Relaxed crystal structures

Si3(BO3)4 (I-43d), relaxed in HSE06:
{"group": "I-43d", "cell": {"a": 10.264}, "sites": [["B", "16c", 0.1892, 0.1892, 0.1892], ["Si", "12a", 0.375, 0, 0.25], ["O", "48e", 0.0406, 0.08, 0.6439]]}

Al4Si3O12 (I-42d), relaxed in HSE06:
{"group": "I-42d", "cell": {"a": 6.426, "c": 17.179}, "sites": [["Al", "8d", 0.2544, 0.25, 0.125], ["Al", "8c", 0, 0, 0.2266], ["Si", "8d", 0.6546, 0.25, 0.125], ["Si", "4a", 0, 0, 0], ["O", "16e", 0.065, 0.2177, 0.043], ["O", "16e", 0.4817, 0.3031, 0.1925], ["O", "16e", 0.2157, 0.5401, 0.1019]]}

Al4Si3O12 (C2/m), relaxed in HSE06:
{"group": "C2/m", "cell": {"a": 13.079, "b": 2.775, "c": 9.605, "beta": 106.75}, "sites": [["Al", "4i", 0.855, 0, 0.5233], ["Al", "4i", 0.2951, 0, 0.7984], ["Si", "4i", 0.5697, 0, 0.7327], ["Si", "2a", 0, 0, 0], ["O", "4i", 0.2959, 0, 0.6142], ["O", "4i", 0.3857, 0, 0.4193], ["O", "4i", 0.9835, 0, 0.6702], ["O", "4i", 0.1625, 0, 0.8087], ["O", "4i", 0.8633, 0, 0.8869], ["O", "4i", 0.5294, 0, 0.8989]]}

Al4Si3O12 (I-43d), relaxed in HSE06:
{"group": "I-43d", "cell": {"a": 11.88}, "sites": [["Al", "16c", 0.1991, 0.1991, 0.1991], ["Si", "12a", 0.375, 0, 0.25], ["O", "48e", 0.0478, 0.0516, 0.6509]]}

Al4Ti3O12 (C2/m), relaxed in HSE06:
{"group": "C2/m", "cell": {"a": 13.639, "b": 2.931, "c": 10.246, "beta": 108.11}, "sites": [["Al", "4i", 0.8492, 0, 0.5236], ["Al", "4i", 0.2962, 0, 0.7858], ["Ti", "4i", 0.5711, 0, 0.7215], ["Ti", "2a", 0, 0, 0], ["O", "4i", 0.2918, 0, 0.6085], ["O", "4i", 0.3832, 0, 0.433], ["O", "4i", 0.9765, 0, 0.6602], ["O", "4i", 0.1694, 0, 0.7957], ["O", "4i", 0.8573, 0, 0.8626], ["O", "4i", 0.5365, 0, 0.9022]]}

Al4Si3O12 (Pnma), relaxed in HSE06:
{"group": "Pbnm", "cell": {"a": 4.699, "b": 9.758, "c": 17.8}, "sites": [["Al", "8d", 0.023, 0.0328, 0.165], ["Al", "8d", 0.9627, 0.3044, 0.0973], ["Si", "8d", 0.4309, 0.1103, 0.0757], ["Si", "4c", 0.3908, 0.0495, 0.75], ["O", "8d", 0.7624, 0.1281, 0.0988], ["O", "4c", 0.7291, 0.0254, 0.75], ["O", "8d", 0.209, 0.4599, 0.0988], ["O", "4c", 0.3144, 0.4121, 0.75], ["O", "8d", 0.3495, 0.1541, -0.007], ["O", "8d", 0.2319, 0.195, 0.1374], ["O", "8d", 0.2554, 0.1165, 0.673]]}

Al4Ge3O12 (Pnma), relaxed in HSE06:
{"group": "Pbnm", "cell": {"a": 4.859, "b": 9.842, "c": 18.197}, "sites": [["Al", "8d", 0.0223, 0.0314, 0.1657], ["Al", "8d", 0.9676, 0.3026, 0.0996], ["Ge", "8d", 0.4398, 0.1076, 0.0745], ["Ge", "4c", 0.4028, 0.0512, 0.75], ["O", "8d", 0.7816, 0.1293, 0.0995], ["O", "4c", 0.7532, 0.0269, 0.75], ["O", "8d", 0.2164, 0.452, 0.1023], ["O", "4c", 0.3219, 0.409, 0.75], ["O", "8d", 0.3455, 0.15, -0.0126], ["O", "8d", 0.2264, 0.1931, 0.1402], ["O", "8d", 0.2497, 0.1165, 0.6693]]}

Al4Si3O12 (Pmma), relaxed in HSE06:
{"group": "Pmma", "cell": {"a": 5.401, "b": 8.36, "c": 7.892}, "sites": [["Al", "4g", 0, 0.1661, 0], ["Al", "4k", 0.25, 0.332, 0.7176], ["Si", "4k", 0.25, 0.1749, 0.3579], ["Si", "2f", 0.25, 0.5, 0.1271], ["O", "2e", 0.25, 0, 1.0011], ["O", "2e", 0.25, 0, 0.4407], ["O", "4k", 0.25, 0.3339, 0.0009], ["O", "4k", 0.25, 0.3086, 0.4981], ["O", "8l", 0.5041, 0.1878, 0.768], ["O", "4j", 1.0111, 0.5, 0.7653]]}
